Relaxed structures: P63/mmc K3Bi(10-10) on Pna21 ZnCl2(100)

2 cells of K3Bi(10-10) on 3 of ZnCl2(100), with [1-210] along [001]; the film is strained by +4.0% and −1.2% in the plane and −0.1% along its normal. The learned potential PET-MAD placed the film on the substrate, for up to three pairs of terminations. DFT then relaxed up to 6 Å on each side of the interface, with the rest of the substrate held and the rest of the film rigid, and the same atoms of each slab alone.

The interface (20 Bi, 72 Cl, 60 K and 36 Zn atoms), relaxed in r2SCAN+rVV10:
188
Lattice="6.0558 0 0 0 22.5921 0 0 0 60.48" pbc="T T F"
Cl 0.746 0.557 7.839
Cl 0.746 8.087 7.839
Cl 0.746 15.618 7.839
Cl 0.758 4.415 7.875
Cl 0.758 11.946 7.875
Cl 0.758 19.477 7.875
Zn 2.848 4.453 8.573
Zn 2.848 11.984 8.573
Zn 2.848 19.514 8.573
Cl 3.817 2.491 8.656
Cl 3.817 10.021 8.656
Cl 3.817 17.552 8.656
Zn 0.098 2.361 8.779
Zn 0.098 9.892 8.779
Zn 0.098 17.422 8.779
Cl 3.813 6.365 9.044
Cl 3.813 13.896 9.044
Cl 3.813 21.427 9.044
Cl 0.699 2.779 10.994
Cl 0.699 10.31 10.994
Cl 0.699 17.84 10.994
Zn 3.049 6.632 11.184
Zn 3.049 14.163 11.184
Zn 3.049 21.693 11.184
Cl 0.783 6.559 11.263
Cl 0.783 14.089 11.263
Cl 0.783 21.62 11.263
Cl 3.819 0.979 12.137
Cl 3.819 8.51 12.137
Cl 3.819 16.04 12.137
Zn 0.059 0.976 12.193
Cl 3.773 4.709 12.184
Zn 0.059 8.506 12.193
Cl 3.773 12.239 12.184
Zn 0.059 16.037 12.193
Cl 3.773 19.77 12.184
Zn 3.016 4.705 14.321
Zn 3.016 12.235 14.321
Zn 3.016 19.766 14.321
Cl 0.754 0.96 14.351
Cl 0.743 4.718 14.397
Cl 0.754 8.491 14.351
Cl 0.743 12.249 14.397
Cl 0.754 16.021 14.351
Cl 0.743 19.779 14.397
Cl 3.771 2.813 15.325
Cl 3.771 10.343 15.325
Cl 3.771 17.874 15.325
Zn 6.044 2.826 15.4
Cl 3.781 6.571 15.371
Zn 6.044 10.357 15.4
Cl 3.781 14.101 15.371
Zn 6.044 17.887 15.4
Cl 3.781 21.632 15.371
Cl 0.754 2.805 17.534
Zn 3.016 6.591 17.505
Cl 0.754 10.336 17.534
Zn 3.016 14.122 17.505
Cl 0.754 17.867 17.534
Zn 3.016 21.653 17.505
Cl 0.743 6.578 17.58
Cl 0.743 14.109 17.58
Cl 0.743 21.639 17.58
Cl 3.771 0.953 18.509
Cl 3.771 8.483 18.509
Cl 3.771 16.014 18.509
Zn 6.044 0.939 18.584
Cl 3.781 4.725 18.555
Zn 6.044 8.47 18.584
Cl 3.781 12.256 18.555
Zn 6.044 16.001 18.584
Cl 3.781 19.787 18.555
Cl 0.745 4.902 20.603
Zn 2.847 19.708 20.615
Cl 0.59 19.824 20.65
Zn 3.018 4.877 20.676
Cl 0.871 8.442 20.658
Cl 0.697 16.095 20.743
Cl 0.607 1.037 20.774
Zn 3.229 12.191 20.79
Cl 0.958 12.162 20.901
Cl 3.726 2.914 21.65
Zn 5.998 3.125 21.618
Cl 3.937 6.603 21.746
Cl 3.991 10.273 21.746
Cl 3.593 17.893 21.726
Zn 5.866 17.922 21.728
Cl 3.549 21.624 21.811
Zn 0.205 10.258 21.906
Cl 4.128 13.932 21.902
Zn 5.351 0.746 23.31
Cl 0.622 2.632 23.734
Cl 0.517 18.294 23.829
Zn 3.279 6.477 23.933
Cl 1.088 9.928 23.94
Zn 2.652 21.544 23.912
Cl 1.007 6.379 23.965
Zn 3.664 13.852 24.16
Cl 1.438 14.002 24.348
Cl 0.416 21.615 24.305
Cl 3.525 0.924 24.74
Cl 4.121 8.328 24.903
Cl 4.572 15.775 24.978
Cl 3.964 4.64 25.083
Cl 3.264 19.818 25.186
Cl 4.386 12.159 25.518
Zn 0.486 8.174 25.583
Zn 5.309 18.683 25.828
K 1.878 16.574 25.967
K 1.111 4.23 26.334
K 1.335 11.758 26.358
K 4.018 6.542 27.437
K 5.186 0.799 27.477
K 5.146 14.56 27.779
Bi 0.968 8.176 28.129
K 3.961 10.378 28.175
Bi 5.555 18.385 28.307
K 2.392 20.645 28.411
Bi 2.181 1.841 29.317
Bi 2.262 13.303 29.641
K 2.414 16.868 29.935
K 1.733 5.325 30.181
K 5.231 1.716 31.199
K 5.325 8.01 31.334
K 5.326 13.017 31.357
K 5.347 19.14 31.521
K 2.3 3.447 33.184
Bi 2.3 7.214 33.198
K 2.3 10.983 33.182
K 2.3 14.743 33.184
Bi 2.3 18.51 33.198
K 2.3 22.279 33.182
Bi 5.328 1.566 34.939
Bi 5.328 12.862 34.939
K 5.326 5.331 34.952
K 5.33 9.098 34.954
K 5.326 16.627 34.952
K 5.33 20.394 34.954
K 2.3 1.567 36.717
K 2.3 7.213 36.724
K 2.3 12.863 36.717
K 2.3 18.509 36.724
K 5.328 3.447 38.488
Bi 5.328 7.214 38.502
K 5.327 10.983 38.486
K 5.328 14.743 38.488
Bi 5.328 18.51 38.502
K 5.327 22.279 38.486
Bi 2.3 1.566 40.244
Bi 2.3 12.862 40.244
K 2.298 5.331 40.257
K 2.303 9.098 40.259
K 2.298 16.627 40.257
K 2.303 20.394 40.259
K 5.328 1.567 42.022
K 5.328 7.213 42.029
K 5.328 12.863 42.022
K 5.328 18.509 42.029
K 2.3 3.447 43.793
Bi 2.3 7.214 43.807
K 2.3 10.983 43.791
K 2.3 14.743 43.793
Bi 2.3 18.51 43.807
K 2.3 22.279 43.791
Bi 5.328 1.566 45.549
Bi 5.328 12.862 45.549
K 5.326 5.331 45.562
K 5.33 9.098 45.563
K 5.326 16.627 45.562
K 5.33 20.394 45.563
K 2.299 1.562 47.258
K 2.299 12.858 47.258
K 2.302 7.212 47.375
K 2.302 18.508 47.375
K 5.315 3.439 49.061
K 5.322 10.987 49.057
K 5.315 14.735 49.061
K 5.322 22.283 49.057
Bi 5.329 7.214 49.27
Bi 5.329 18.51 49.27
Bi 2.298 1.57 50.747
Bi 2.298 12.867 50.747
K 2.293 5.271 50.845
K 2.304 9.165 50.848
K 2.293 16.567 50.845
K 2.304 20.461 50.848
K 5.327 1.571 52.628
K 5.327 12.867 52.628

The strained slab of P63/mmc K3Bi(10-10) alone (20 Bi and 60 K atoms), relaxed in r2SCAN+rVV10:
80
Lattice="6.0558 0 0 0 22.5921 0 0 0 40.32" pbc="T T F"
K 2.3 7.236 6.91
K 2.317 18.531 6.906
K 5.328 3.544 8.67
K 5.328 10.921 8.687
K 5.347 14.837 8.68
K 5.347 22.22 8.689
Bi 5.333 7.226 8.788
Bi 5.344 18.526 8.787
Bi 2.313 1.577 10.264
Bi 2.313 12.87 10.263
K 2.303 5.345 10.483
K 2.306 9.091 10.482
K 2.312 16.649 10.482
K 2.316 20.392 10.472
K 5.343 1.585 12.141
K 5.344 12.88 12.143
K 5.336 7.23 12.281
K 5.342 18.526 12.284
K 2.313 3.46 13.97
Bi 2.313 7.227 13.984
K 2.313 10.996 13.967
K 2.313 14.756 13.97
Bi 2.313 18.523 13.984
K 2.313 22.292 13.967
Bi 5.341 1.579 15.725
K 5.339 5.344 15.738
K 5.344 9.111 15.74
Bi 5.341 12.875 15.725
K 5.339 16.64 15.738
K 5.344 20.407 15.74
K 2.313 1.58 17.503
K 2.314 7.226 17.51
K 2.313 12.876 17.503
K 2.314 18.523 17.51
K 5.341 3.46 19.274
Bi 5.341 7.227 19.288
K 5.341 10.996 19.272
K 5.341 14.756 19.274
Bi 5.341 18.523 19.288
K 5.341 22.292 19.272
Bi 2.314 1.579 21.03
K 2.311 5.344 21.043
K 2.316 9.111 21.045
Bi 2.314 12.875 21.03
K 2.311 16.64 21.043
K 2.316 20.407 21.045
K 5.341 1.58 22.808
K 5.342 7.226 22.815
K 5.341 12.876 22.808
K 5.342 18.523 22.815
K 2.313 3.46 24.579
Bi 2.313 7.227 24.593
K 2.313 10.996 24.577
K 2.313 14.756 24.579
Bi 2.313 18.523 24.593
K 2.313 22.292 24.577
Bi 5.341 1.579 26.335
K 5.339 5.344 26.348
K 5.344 9.111 26.349
Bi 5.341 12.875 26.335
K 5.339 16.64 26.348
K 5.344 20.407 26.349
K 2.313 1.575 28.044
K 2.313 12.871 28.044
K 2.315 7.225 28.161
K 2.315 18.521 28.161
K 5.329 3.452 29.847
K 5.336 11 29.843
K 5.329 14.748 29.847
K 5.336 22.296 29.843
Bi 5.343 7.227 30.056
Bi 5.343 18.523 30.056
Bi 2.311 1.583 31.533
Bi 2.311 12.88 31.533
K 2.306 5.284 31.631
K 2.317 9.178 31.634
K 2.306 16.58 31.631
K 2.317 20.474 31.634
K 5.34 1.584 33.414
K 5.34 12.88 33.414
